Relaxed structures from a DFT study of an adlayer of atomic Co on Si-terminated CoSi2(111)

They can include metastable forms and reference structures, such as a clean host or a free molecule. Learned potentials proposed many of the starting structures, and made any amorphous part.

A slab (Co48Si72, net moment 6.4 μB), relaxed in rev-vdW-DF2 with the first 54 atoms held:
120
Lattice="11.3475 0 0 -5.6737 9.8272 0 0 0 27.5" pbc="T T F"
Si 0 2.184 6
Si 3.783 2.184 6
Si 7.565 2.184 6
Si -1.891 5.46 6
Si 1.891 5.46 6
Si 5.674 5.46 6
Si -3.782 8.735 6
Si 0 8.735 6
Si 3.783 8.735 6
Co 1.891 1.092 6.772
Co 5.674 1.092 6.772
Co 9.456 1.092 6.772
Co 0 4.368 6.772
Co 3.783 4.368 6.772
Co 7.565 4.368 6.772
Co -1.891 7.643 6.772
Co 1.891 7.643 6.772
Co 5.674 7.643 6.772
Si 0 0 7.544
Si 3.783 0 7.544
Si 7.565 0 7.544
Si -1.891 3.276 7.544
Si 1.891 3.276 7.544
Si 5.674 3.276 7.544
Si -3.783 6.552 7.544
Si 0 6.552 7.544
Si 3.783 6.552 7.544
Si 1.891 1.092 9.088
Si 5.674 1.092 9.088
Si 9.456 1.092 9.088
Si 0 4.368 9.088
Si 3.783 4.368 9.088
Si 7.565 4.368 9.088
Si -1.891 7.643 9.088
Si 1.891 7.643 9.088
Si 5.674 7.643 9.088
Co 0 0 9.861
Co 3.783 0 9.861
Co 7.565 0 9.861
Co -1.891 3.276 9.861
Co 1.891 3.276 9.861
Co 5.674 3.276 9.861
Co -3.783 6.552 9.861
Co 0 6.552 9.861
Co 3.783 6.552 9.861
Si 0 2.184 10.633
Si 3.783 2.184 10.633
Si 7.565 2.184 10.633
Si -1.891 5.46 10.633
Si 1.891 5.46 10.633
Si 5.674 5.46 10.633
Si -3.782 8.735 10.633
Si 0 8.735 10.633
Si 3.783 8.735 10.633
Si -1.872 3.259 12.175
Si 1.915 3.268 12.175
Si 5.688 3.267 12.175
Si -3.759 6.543 12.175
Si 0.015 6.543 12.175
Si 3.801 6.535 12.175
Si -5.659 9.819 12.175
Si -1.872 9.811 12.175
Si 1.915 9.819 12.175
Co 0.026 2.179 12.955
Co 3.799 2.163 12.955
Co 7.573 2.179 12.955
Co -1.874 5.439 12.955
Co 1.899 5.455 12.955
Co 5.7 5.455 12.955
Co -3.775 8.731 12.955
Co 0.026 8.731 12.955
Co 3.799 8.715 12.955
Si 9.47 1.084 13.731
Si 3.796 4.36 13.731
Si -1.877 7.636 13.731
Si 1.906 1.084 13.778
Si 5.688 1.084 13.778
Si 0.014 4.359 13.778
Si 7.579 4.36 13.778
Si 1.906 7.635 13.778
Si 5.688 7.635 13.778
Si 0.019 2.176 15.199
Si 3.799 2.172 15.199
Si 7.577 2.177 15.2
Si -1.875 5.448 15.199
Si 1.903 5.452 15.2
Si 5.692 5.451 15.199
Si -3.771 8.728 15.2
Si 0.019 8.727 15.199
Si 3.799 8.723 15.199
Co 9.471 1.084 16.045
Co 3.797 4.36 16.045
Co -1.877 7.635 16.046
Co 1.909 1.082 16.123
Co 5.691 1.082 16.123
Co 0.018 4.357 16.123
Co 7.583 4.357 16.123
Co 1.909 7.633 16.123
Co 5.691 7.633 16.123
Si 5.719 3.25 17.048
Si 0.045 6.526 17.047
Si -5.629 9.801 17.047
Si 3.8 0.023 17.06
Si 1.88 3.249 17.059
Si -1.874 3.299 17.06
Si 7.554 6.525 17.057
Si 3.8 6.575 17.062
Si 1.88 9.801 17.057
Co -0.027 2.147 17.46
Co 7.627 2.148 17.464
Co 3.801 2.226 17.46
Co 1.953 5.424 17.463
Co 5.647 5.423 17.46
Co -1.873 5.502 17.46
Co -3.721 8.7 17.464
Co -0.027 8.698 17.461
Co 3.801 8.778 17.46
Co 9.473 1.082 18.437
Co 3.799 4.358 18.437
Co -1.874 7.633 18.437

A slab (Co51Si72, net moment 15.8 μB), relaxed in rev-vdW-DF2 with the first 54 atoms held:
123
Lattice="11.3475 0 0 -5.6737 9.8272 0 0 0 27.5" pbc="T T F"
Si 0 2.184 6
Si 3.783 2.184 6
Si 7.565 2.184 6
Si -1.891 5.46 6
Si 1.891 5.46 6
Si 5.674 5.46 6
Si -3.782 8.735 6
Si 0 8.735 6
Si 3.783 8.735 6
Co 1.891 1.092 6.772
Co 5.674 1.092 6.772
Co 9.456 1.092 6.772
Co 0 4.368 6.772
Co 3.783 4.368 6.772
Co 7.565 4.368 6.772
Co -1.891 7.643 6.772
Co 1.891 7.643 6.772
Co 5.674 7.643 6.772
Si 0 0 7.544
Si 3.783 0 7.544
Si 7.565 0 7.544
Si -1.891 3.276 7.544
Si 1.891 3.276 7.544
Si 5.674 3.276 7.544
Si -3.783 6.552 7.544
Si 0 6.552 7.544
Si 3.783 6.552 7.544
Si 1.891 1.092 9.088
Si 5.674 1.092 9.088
Si 9.456 1.092 9.088
Si 0 4.368 9.088
Si 3.783 4.368 9.088
Si 7.565 4.368 9.088
Si -1.891 7.643 9.088
Si 1.891 7.643 9.088
Si 5.674 7.643 9.088
Co 0 0 9.861
Co 3.783 0 9.861
Co 7.565 0 9.861
Co -1.891 3.276 9.861
Co 1.891 3.276 9.861
Co 5.674 3.276 9.861
Co -3.783 6.552 9.861
Co 0 6.552 9.861
Co 3.783 6.552 9.861
Si 0 2.184 10.633
Si 3.783 2.184 10.633
Si 7.565 2.184 10.633
Si -1.891 5.46 10.633
Si 1.891 5.46 10.633
Si 5.674 5.46 10.633
Si -3.782 8.735 10.633
Si 0 8.735 10.633
Si 3.783 8.735 10.633
Si -1.87 3.273 12.172
Si 1.905 3.259 12.172
Si 5.704 3.258 12.172
Si -3.769 6.535 12.172
Si 0.03 6.534 12.172
Si 3.804 6.549 12.172
Si -5.644 9.81 12.172
Si -1.87 9.824 12.172
Si 1.904 9.81 12.172
Co 0.003 2.164 12.961
Co 3.801 2.191 12.961
Co 7.599 2.164 12.961
Co 1.925 5.44 12.961
Co 5.677 5.44 12.961
Co -1.873 5.467 12.961
Co -3.748 8.716 12.961
Co 0.003 8.716 12.961
Co 3.801 8.743 12.961
Si 1.905 1.084 13.754
Si 5.688 1.084 13.754
Si 9.471 1.083 13.824
Si 0.015 4.359 13.754
Si 3.797 4.359 13.824
Si 7.579 4.359 13.754
Si -1.876 7.635 13.824
Si 1.905 7.635 13.754
Si 5.688 7.636 13.754
Si 0.014 2.174 15.204
Si 3.798 2.177 15.204
Si 7.588 2.17 15.204
Si 1.914 5.446 15.204
Si 5.687 5.45 15.203
Si -1.875 5.452 15.204
Si -3.759 8.722 15.204
Si 0.014 8.725 15.204
Si 3.798 8.729 15.204
Co 1.908 1.082 16.072
Co 5.691 1.083 16.072
Co 0.017 4.359 16.072
Co 7.58 4.357 16.071
Co 1.908 7.633 16.071
Co 5.69 7.634 16.071
Co 9.479 1.079 16.23
Co 3.804 4.355 16.23
Co -1.87 7.631 16.23
Co 3.8 2.076 17.405
Co 0.102 2.224 17.405
Co 7.501 2.221 17.403
Co -1.874 5.351 17.404
Co 1.827 5.497 17.403
Co 5.776 5.5 17.404
Co 3.8 8.628 17.405
Co -3.847 8.773 17.402
Co 0.103 8.774 17.404
Si 7.725 0.073 17.843
Si 11.225 0.071 17.845
Si 9.473 3.101 17.849
Si 2.051 3.349 17.848
Si 5.553 3.346 17.837
Si 3.799 6.378 17.841
Si -3.622 6.625 17.842
Si -0.122 6.622 17.836
Si -1.874 9.652 17.844
Co 1.908 1.083 18.503
Co 5.689 1.082 18.503
Co 0.015 4.358 18.503
Co 7.581 4.36 18.502
Co 1.908 7.635 18.502
Co 5.691 7.634 18.502

A slab (Co51Si72, net moment 10.8 μB), relaxed in rev-vdW-DF2 with the first 54 atoms held:
123
Lattice="11.3475 0 0 -5.6737 9.8272 0 0 0 27.5" pbc="T T F"
Si 0 2.184 6
Si 3.783 2.184 6
Si 7.565 2.184 6
Si -1.891 5.46 6
Si 1.891 5.46 6
Si 5.674 5.46 6
Si -3.782 8.735 6
Si 0 8.735 6
Si 3.783 8.735 6
Co 1.891 1.092 6.772
Co 5.674 1.092 6.772
Co 9.456 1.092 6.772
Co 0 4.368 6.772
Co 3.783 4.368 6.772
Co 7.565 4.368 6.772
Co -1.891 7.643 6.772
Co 1.891 7.643 6.772
Co 5.674 7.643 6.772
Si 0 0 7.544
Si 3.783 0 7.544
Si 7.565 0 7.544
Si -1.891 3.276 7.544
Si 1.891 3.276 7.544
Si 5.674 3.276 7.544
Si -3.783 6.552 7.544
Si 0 6.552 7.544
Si 3.783 6.552 7.544
Si 1.891 1.092 9.088
Si 5.674 1.092 9.088
Si 9.456 1.092 9.088
Si 0 4.368 9.088
Si 3.783 4.368 9.088
Si 7.565 4.368 9.088
Si -1.891 7.643 9.088
Si 1.891 7.643 9.088
Si 5.674 7.643 9.088
Co 0 0 9.861
Co 3.783 0 9.861
Co 7.565 0 9.861
Co -1.891 3.276 9.861
Co 1.891 3.276 9.861
Co 5.674 3.276 9.861
Co -3.783 6.552 9.861
Co 0 6.552 9.861
Co 3.783 6.552 9.861
Si 0 2.184 10.633
Si 3.783 2.184 10.633
Si 7.565 2.184 10.633
Si -1.891 5.46 10.633
Si 1.891 5.46 10.633
Si 5.674 5.46 10.633
Si -3.782 8.735 10.633
Si 0 8.735 10.633
Si 3.783 8.735 10.633
Si -1.863 3.251 12.179
Si 1.906 3.251 12.179
Si 5.695 3.259 12.179
Si 0.024 6.519 12.175
Si -3.76 6.558 12.176
Si 3.805 6.558 12.176
Si -5.652 9.817 12.177
Si -1.862 9.812 12.179
Si 1.907 9.813 12.179
Co -1.881 5.444 12.938
Co 1.922 5.443 12.937
Co 5.693 5.452 12.936
Co 0.02 8.69 12.937
Co 0.019 2.151 12.98
Co 3.796 2.169 12.966
Co 7.589 2.17 12.967
Co -3.76 8.752 12.967
Co 3.8 8.753 12.967
Si 5.689 1.05 13.721
Si 0.016 4.365 13.734
Si 1.912 7.629 13.749
Si 5.69 7.631 13.739
Si 1.915 1.093 13.838
Si 9.463 1.094 13.838
Si 3.813 4.365 13.753
Si 7.566 4.367 13.754
Si -1.879 7.63 13.75
Si 0.021 2.18 15.232
Si 3.818 2.206 15.213
Si 7.564 2.205 15.213
Si -1.897 5.438 15.19
Si 1.938 5.437 15.189
Si 5.695 5.452 15.217
Si 0.022 8.648 15.232
Si -3.797 8.724 15.212
Si 3.835 8.726 15.213
Co 5.692 0.944 15.996
Co 0.023 4.389 16.024
Co 3.815 4.393 16.084
Co 7.575 4.391 16.082
Co -1.877 7.622 16.066
Co 1.922 7.62 16.065
Co 5.692 7.614 16.052
Co 1.939 1.123 16.214
Co 9.448 1.126 16.215
Si 0.018 6.675 17.128
Si -1.836 9.81 17.228
Si 1.872 9.811 17.222
Si 0.021 0.021 17.278
Co 4.106 2.205 17.407
Co 7.277 2.203 17.409
Co 0.017 2.309 17.439
Co -1.858 5.451 17.437
Co 1.895 5.452 17.435
Co -3.739 8.666 17.417
Co 3.778 8.673 17.42
Si 2.098 3.193 17.522
Si 9.284 3.193 17.527
Co 5.693 5.406 17.531
Co 5.693 0.441 18.393
Co 0.017 4.441 18.393
Si -3.428 6.699 18.4
Si 3.472 6.699 18.385
Co 5.695 7.522 18.426
Co -1.33 7.946 18.377
Co 1.369 7.947 18.375
Co 3.881 4.411 18.536
Co 7.502 4.411 18.537
Si 5.693 2.974 18.785

A slab (Co51Si72, net moment 15 μB), relaxed in rev-vdW-DF2 with the first 54 atoms held:
123
Lattice="11.3475 0 0 -5.6737 9.8272 0 0 0 27.5" pbc="T T F"
Si 0 2.184 6
Si 3.783 2.184 6
Si 7.565 2.184 6
Si -1.891 5.46 6
Si 1.891 5.46 6
Si 5.674 5.46 6
Si -3.782 8.735 6
Si 0 8.735 6
Si 3.783 8.735 6
Co 1.891 1.092 6.772
Co 5.674 1.092 6.772
Co 9.456 1.092 6.772
Co 0 4.368 6.772
Co 3.783 4.368 6.772
Co 7.565 4.368 6.772
Co -1.891 7.643 6.772
Co 1.891 7.643 6.772
Co 5.674 7.643 6.772
Si 0 0 7.544
Si 3.783 0 7.544
Si 7.565 0 7.544
Si -1.891 3.276 7.544
Si 1.891 3.276 7.544
Si 5.674 3.276 7.544
Si -3.783 6.552 7.544
Si 0 6.552 7.544
Si 3.783 6.552 7.544
Si 1.891 1.092 9.088
Si 5.674 1.092 9.088
Si 9.456 1.092 9.088
Si 0 4.368 9.088
Si 3.783 4.368 9.088
Si 7.565 4.368 9.088
Si -1.891 7.643 9.088
Si 1.891 7.643 9.088
Si 5.674 7.643 9.088
Co 0 0 9.861
Co 3.783 0 9.861
Co 7.565 0 9.861
Co -1.891 3.276 9.861
Co 1.891 3.276 9.861
Co 5.674 3.276 9.861
Co -3.783 6.552 9.861
Co 0 6.552 9.861
Co 3.783 6.552 9.861
Si 0 2.184 10.633
Si 3.783 2.184 10.633
Si 7.565 2.184 10.633
Si -1.891 5.46 10.633
Si 1.891 5.46 10.633
Si 5.674 5.46 10.633
Si -3.782 8.735 10.633
Si 0 8.735 10.633
Si 3.783 8.735 10.633
Si 7.578 0 12.179
Si -1.858 3.256 12.178
Si 1.918 3.282 12.179
Si 5.703 3.266 12.175
Si -3.759 6.531 12.175
Si 0.007 6.54 12.179
Si 3.815 6.533 12.173
Si -1.867 9.813 12.176
Si 5.682 9.801 12.179
Co 0.036 2.163 12.937
Co 3.806 2.176 12.937
Co -3.764 8.718 12.937
Co 7.593 2.197 12.966
Co -1.889 5.428 12.966
Co 5.708 5.44 12.96
Co 1.911 5.482 12.961
Co 0.016 8.726 12.974
Co 3.773 8.706 12.962
Si 1.919 1.076 13.734
Si 5.698 1.09 13.75
Si 9.482 1.078 13.728
Si 0.025 4.352 13.728
Si 3.793 4.362 13.748
Si -1.877 7.624 13.75
Si 5.684 7.637 13.748
Si 7.571 4.364 13.836
Si 1.876 7.652 13.835
Si 0.053 2.153 15.216
Si 3.84 2.171 15.188
Si 7.578 2.184 15.225
Si -1.885 5.448 15.225
Si 1.936 5.511 15.217
Si 5.661 5.467 15.22
Si -3.743 8.691 15.188
Si 3.76 8.671 15.217
Si -0.026 8.75 15.24
Co 1.942 1.062 16.042
Co 9.52 1.08 16.015
Co 0.042 4.318 16.015
Co 5.718 1.141 16.069
Co 3.802 4.344 16.053
Co -1.911 7.58 16.069
Co 5.704 7.638 16.053
Co 7.534 4.386 16.227
Co 1.844 7.671 16.237
Si -1.822 3.236 16.864
Si 0.067 0.193 17.155
Si 1.758 3.122 17.154
Co 3.782 2.149 17.439
Co 1.842 5.335 17.426
Co -3.752 8.753 17.439
Co 3.866 8.84 17.426
Co 7.694 2.075 17.485
Si 5.782 3.276 17.487
Co -1.733 5.402 17.485
Co 5.543 5.535 17.483
Si -3.729 6.457 17.487
Co -0.234 8.87 17.461
Si 0.097 6.639 17.646
Si 1.864 9.699 17.646
Si 3.584 6.666 17.75
Co 10.051 1.556 18.363
Co -0.105 3.621 18.362
Co 3.723 4.278 18.418
Co 5.722 7.74 18.418
Si 3.482 0.174 18.506
Co 5.662 1.114 18.491
Co 1.421 1.364 18.474
Co -1.916 7.642 18.491

A slab (Co54Si72, net moment 22 μB), relaxed in rev-vdW-DF2 with the first 54 atoms held:
126
Lattice="11.3475 0 0 -5.6737 9.8272 0 0 0 27.5" pbc="T T F"
Si 0 2.184 6
Si 3.783 2.184 6
Si 7.565 2.184 6
Si -1.891 5.46 6
Si 1.891 5.46 6
Si 5.674 5.46 6
Si -3.782 8.735 6
Si 0 8.735 6
Si 3.783 8.735 6
Co 1.891 1.092 6.772
Co 5.674 1.092 6.772
Co 9.456 1.092 6.772
Co 0 4.368 6.772
Co 3.783 4.368 6.772
Co 7.565 4.368 6.772
Co -1.891 7.643 6.772
Co 1.891 7.643 6.772
Co 5.674 7.643 6.772
Si 0 0 7.544
Si 3.783 0 7.544
Si 7.565 0 7.544
Si -1.891 3.276 7.544
Si 1.891 3.276 7.544
Si 5.674 3.276 7.544
Si -3.783 6.552 7.544
Si 0 6.552 7.544
Si 3.783 6.552 7.544
Si 1.891 1.092 9.088
Si 5.674 1.092 9.088
Si 9.456 1.092 9.088
Si 0 4.368 9.088
Si 3.783 4.368 9.088
Si 7.565 4.368 9.088
Si -1.891 7.643 9.088
Si 1.891 7.643 9.088
Si 5.674 7.643 9.088
Co 0 0 9.861
Co 3.783 0 9.861
Co 7.565 0 9.861
Co -1.891 3.276 9.861
Co 1.891 3.276 9.861
Co 5.674 3.276 9.861
Co -3.783 6.552 9.861
Co 0 6.552 9.861
Co 3.783 6.552 9.861
Si 0 2.184 10.633
Si 3.783 2.184 10.633
Si 7.565 2.184 10.633
Si -1.891 5.46 10.633
Si 1.891 5.46 10.633
Si 5.674 5.46 10.633
Si -3.782 8.735 10.633
Si 0 8.735 10.633
Si 3.783 8.735 10.633
Si -1.868 3.262 12.17
Si 1.914 3.263 12.181
Si 5.696 3.262 12.181
Si -3.76 6.538 12.181
Si 0.023 6.538 12.181
Si 3.806 6.538 12.171
Si -5.651 9.814 12.181
Si -1.868 9.814 12.171
Si 1.914 9.814 12.181
Co 0.004 2.182 12.953
Co 3.802 2.153 12.955
Co 7.602 2.182 12.955
Co -1.871 5.429 12.955
Co 1.928 5.458 12.955
Co 5.678 5.457 12.954
Co -3.746 8.733 12.955
Co 0.004 8.733 12.953
Co 3.803 8.704 12.955
Si 1.883 1.096 13.76
Si 5.714 1.096 13.76
Si 9.473 1.055 13.76
Si 3.799 4.331 13.76
Si 0.04 4.372 13.76
Si 7.557 4.372 13.76
Si -1.875 7.606 13.76
Si 1.883 7.648 13.761
Si 5.714 7.647 13.76
Si 3.801 2.068 15.211
Si -0.07 2.224 15.211
Si 7.674 2.225 15.211
Si -1.872 5.344 15.211
Si 2.001 5.5 15.211
Si 5.604 5.5 15.211
Si 3.801 8.619 15.211
Si -3.673 8.776 15.211
Si -0.07 8.776 15.211
Co 9.476 0.955 16.081
Co 1.803 1.142 16.082
Co 5.801 1.143 16.081
Co 3.802 4.231 16.081
Co 0.128 4.419 16.081
Co 7.477 4.418 16.082
Co -1.871 7.507 16.081
Co 1.803 7.694 16.082
Co 5.802 7.694 16.081
Co -0.17 2.282 17.45
Co 7.774 2.283 17.45
Co -1.873 5.229 17.45
Co 3.801 1.952 17.45
Co 2.101 5.559 17.45
Co 5.503 5.558 17.45
Co 3.801 8.504 17.45
Co -3.572 8.835 17.45
Co -0.171 8.834 17.45
Si 1.912 3.266 17.566
Si 5.692 3.263 17.563
Si -3.763 6.542 17.566
Si 0.019 6.539 17.563
Si -5.655 9.814 17.563
Si 1.911 9.817 17.566
Co 9.477 0.921 18.567
Co 1.768 1.162 18.569
Co 5.831 1.16 18.568
Co 3.803 4.197 18.568
Co 0.158 4.436 18.568
Co 7.442 4.438 18.568
Co -1.871 7.473 18.568
Co 1.768 7.714 18.569
Co 5.832 7.712 18.568
Si -1.872 3.265 18.685
Si 3.802 6.541 18.687
Si -1.872 9.816 18.688

A slab (Co54Si72, net moment 16.8 μB), relaxed in rev-vdW-DF2 with the first 54 atoms held:
126
Lattice="11.3475 0 0 -5.6737 9.8272 0 0 0 27.5" pbc="T T F"
Si 0 2.184 6
Si 3.783 2.184 6
Si 7.565 2.184 6
Si -1.891 5.46 6
Si 1.891 5.46 6
Si 5.674 5.46 6
Si -3.782 8.735 6
Si 0 8.735 6
Si 3.783 8.735 6
Co 1.891 1.092 6.772
Co 5.674 1.092 6.772
Co 9.456 1.092 6.772
Co 0 4.368 6.772
Co 3.783 4.368 6.772
Co 7.565 4.368 6.772
Co -1.891 7.643 6.772
Co 1.891 7.643 6.772
Co 5.674 7.643 6.772
Si 0 0 7.544
Si 3.783 0 7.544
Si 7.565 0 7.544
Si -1.891 3.276 7.544
Si 1.891 3.276 7.544
Si 5.674 3.276 7.544
Si -3.783 6.552 7.544
Si 0 6.552 7.544
Si 3.783 6.552 7.544
Si 1.891 1.092 9.088
Si 5.674 1.092 9.088
Si 9.456 1.092 9.088
Si 0 4.368 9.088
Si 3.783 4.368 9.088
Si 7.565 4.368 9.088
Si -1.891 7.643 9.088
Si 1.891 7.643 9.088
Si 5.674 7.643 9.088
Co 0 0 9.861
Co 3.783 0 9.861
Co 7.565 0 9.861
Co -1.891 3.276 9.861
Co 1.891 3.276 9.861
Co 5.674 3.276 9.861
Co -3.783 6.552 9.861
Co 0 6.552 9.861
Co 3.783 6.552 9.861
Si 0 2.184 10.633
Si 3.783 2.184 10.633
Si 7.565 2.184 10.633
Si -1.891 5.46 10.633
Si 1.891 5.46 10.633
Si 5.674 5.46 10.633
Si -3.782 8.735 10.633
Si 0 8.735 10.633
Si 3.783 8.735 10.633
Si -1.864 3.262 12.177
Si 1.911 3.27 12.177
Si 5.694 3.262 12.165
Si -3.76 6.545 12.176
Si 0.023 6.54 12.165
Si 3.805 6.541 12.175
Si -5.662 9.81 12.19
Si -1.866 9.811 12.178
Si 1.915 9.815 12.175
Co 3.806 2.176 12.946
Co 7.576 2.184 12.944
Co 5.697 5.436 12.944
Co 0.024 2.167 12.964
Co -1.865 5.453 12.952
Co 1.905 5.465 12.964
Co -3.767 8.733 12.962
Co 0.03 8.713 12.963
Co 3.788 8.717 12.977
Si 1.919 1.091 13.777
Si 5.688 1.075 13.755
Si 9.461 1.088 13.757
Si 0.017 4.354 13.76
Si 3.79 4.363 13.755
Si 7.595 4.367 13.763
Si -1.881 7.64 13.759
Si 1.905 7.635 13.815
Si 5.688 7.625 13.756
Si 0.03 2.189 15.23
Si 3.852 2.202 15.197
Si 7.534 2.207 15.182
Si 5.697 5.39 15.181
Si -1.834 5.474 15.181
Si 1.875 5.451 15.197
Si -3.747 8.728 15.229
Si -0.001 8.697 15.196
Si 3.775 8.711 15.24
Co 1.97 1.116 16.107
Co 5.687 1.058 16.087
Co 9.431 1.123 16.062
Co 0.017 4.298 16.112
Co 3.776 4.364 16.087
Co 7.63 4.38 16.112
Co 5.705 7.576 16.061
Co -1.927 7.663 16.109
Co 1.935 7.651 16.224
Si -5.658 9.816 16.618
Co 3.91 2.24 17.421
Co 7.495 2.229 17.38
Co 5.695 5.342 17.377
Co 1.888 5.431 17.382
Co -1.805 5.488 17.359
Co -0.011 8.715 17.381
Co 0.004 2.083 17.545
Co -3.852 8.758 17.546
Co 3.896 8.781 17.523
Si 3.79 6.558 17.576
Si 1.914 9.796 17.593
Si -1.892 3.28 17.725
Si 7.583 6.518 17.695
Si 3.78 0.018 17.803
Si 1.923 3.235 17.822
Si 0.089 6.583 17.921
Si 5.723 3.283 18.358
Co 5.734 1 18.564
Co 9.371 1.109 18.606
Co 0.017 4.358 18.573
Co 3.752 4.443 18.564
Co 7.673 4.416 18.604
Co 5.664 7.528 18.605
Co -1.881 7.633 18.568
Co 1.955 1.106 18.67
Co 5.674 9.804 18.927

A slab (Co54Si72, net moment 20.5 μB), relaxed in rev-vdW-DF2 with the first 54 atoms held:
126
Lattice="11.3475 0 0 -5.6737 9.8272 0 0 0 27.5" pbc="T T F"
Si 0 2.184 6
Si 3.783 2.184 6
Si 7.565 2.184 6
Si -1.891 5.46 6
Si 1.891 5.46 6
Si 5.674 5.46 6
Si -3.782 8.735 6
Si 0 8.735 6
Si 3.783 8.735 6
Co 1.891 1.092 6.772
Co 5.674 1.092 6.772
Co 9.456 1.092 6.772
Co 0 4.368 6.772
Co 3.783 4.368 6.772
Co 7.565 4.368 6.772
Co -1.891 7.643 6.772
Co 1.891 7.643 6.772
Co 5.674 7.643 6.772
Si 0 0 7.544
Si 3.783 0 7.544
Si 7.565 0 7.544
Si -1.891 3.276 7.544
Si 1.891 3.276 7.544
Si 5.674 3.276 7.544
Si -3.783 6.552 7.544
Si 0 6.552 7.544
Si 3.783 6.552 7.544
Si 1.891 1.092 9.088
Si 5.674 1.092 9.088
Si 9.456 1.092 9.088
Si 0 4.368 9.088
Si 3.783 4.368 9.088
Si 7.565 4.368 9.088
Si -1.891 7.643 9.088
Si 1.891 7.643 9.088
Si 5.674 7.643 9.088
Co 0 0 9.861
Co 3.783 0 9.861
Co 7.565 0 9.861
Co -1.891 3.276 9.861
Co 1.891 3.276 9.861
Co 5.674 3.276 9.861
Co -3.783 6.552 9.861
Co 0 6.552 9.861
Co 3.783 6.552 9.861
Si 0 2.184 10.633
Si 3.783 2.184 10.633
Si 7.565 2.184 10.633
Si -1.891 5.46 10.633
Si 1.891 5.46 10.633
Si 5.674 5.46 10.633
Si -3.782 8.735 10.633
Si 0 8.735 10.633
Si 3.783 8.735 10.633
Si 1.915 3.25 12.177
Si -1.864 3.26 12.175
Si 5.693 3.274 12.18
Si 0.016 6.521 12.178
Si 3.805 6.535 12.174
Si -3.766 6.553 12.183
Si -5.653 9.815 12.181
Si -1.865 9.819 12.181
Si 1.911 9.824 12.181
Co 1.921 5.432 12.938
Co 0.013 8.711 12.929
Co 3.799 8.715 12.942
Co 0.019 2.165 12.959
Co 3.807 2.17 12.964
Co 7.587 2.2 12.96
Co -1.889 5.434 12.958
Co 5.685 5.461 12.972
Co -3.755 8.753 12.961
Si 5.707 1.069 13.727
Si 0.016 4.365 13.738
Si -1.876 7.621 13.736
Si 1.894 7.615 13.716
Si 1.906 1.107 13.802
Si 9.463 1.079 13.758
Si 3.808 4.359 13.765
Si 7.55 4.383 13.795
Si 5.705 7.642 13.75
Si -0.019 2.21 15.22
Si 3.837 2.195 15.216
Si 7.615 2.287 15.229
Si -1.904 5.364 15.229
Si 1.947 5.394 15.195
Si 0.001 8.671 15.211
Si 3.818 8.682 15.168
Si -3.748 8.784 15.224
Si 5.643 5.456 15.276
Co 5.79 1.008 16.01
Co 0.039 4.378 16.046
Co -1.916 7.579 16.041
Co 1.83 7.599 16.017
Co 9.42 1.041 16.06
Co 1.922 1.167 16.15
Co 3.822 4.323 16.112
Co 5.799 7.654 16.061
Co 7.504 4.422 16.157
Si -1.752 9.759 16.719
Si 5.635 9.802 16.829
Si -0.002 6.686 17.255
Si 1.853 9.751 17.318
Co 3.693 8.452 17.368
Co 3.98 2.128 17.462
Co 7.513 2.147 17.46
Co -0.075 2.282 17.478
Co -1.847 5.459 17.463
Co 2.016 5.527 17.454
Co 5.468 5.704 17.564
Co -3.68 8.77 17.562
Si 5.687 3.421 17.871
Si -3.77 6.61 17.876
Si 9.361 3.251 18.13
Si 1.981 2.654 18.337
Co 5.535 0.352 18.395
Co 0.257 4.406 18.407
Co -1.383 8.175 18.42
Co 9.69 0.735 18.48
Co 1.449 7.867 18.465
Co 3.607 4.316 18.561
Co 7.513 4.468 18.596
Co 5.622 8.073 18.589
Si 3.617 6.651 18.715
Co 3.14 0.472 18.892
Co 0.78 0.557 18.874
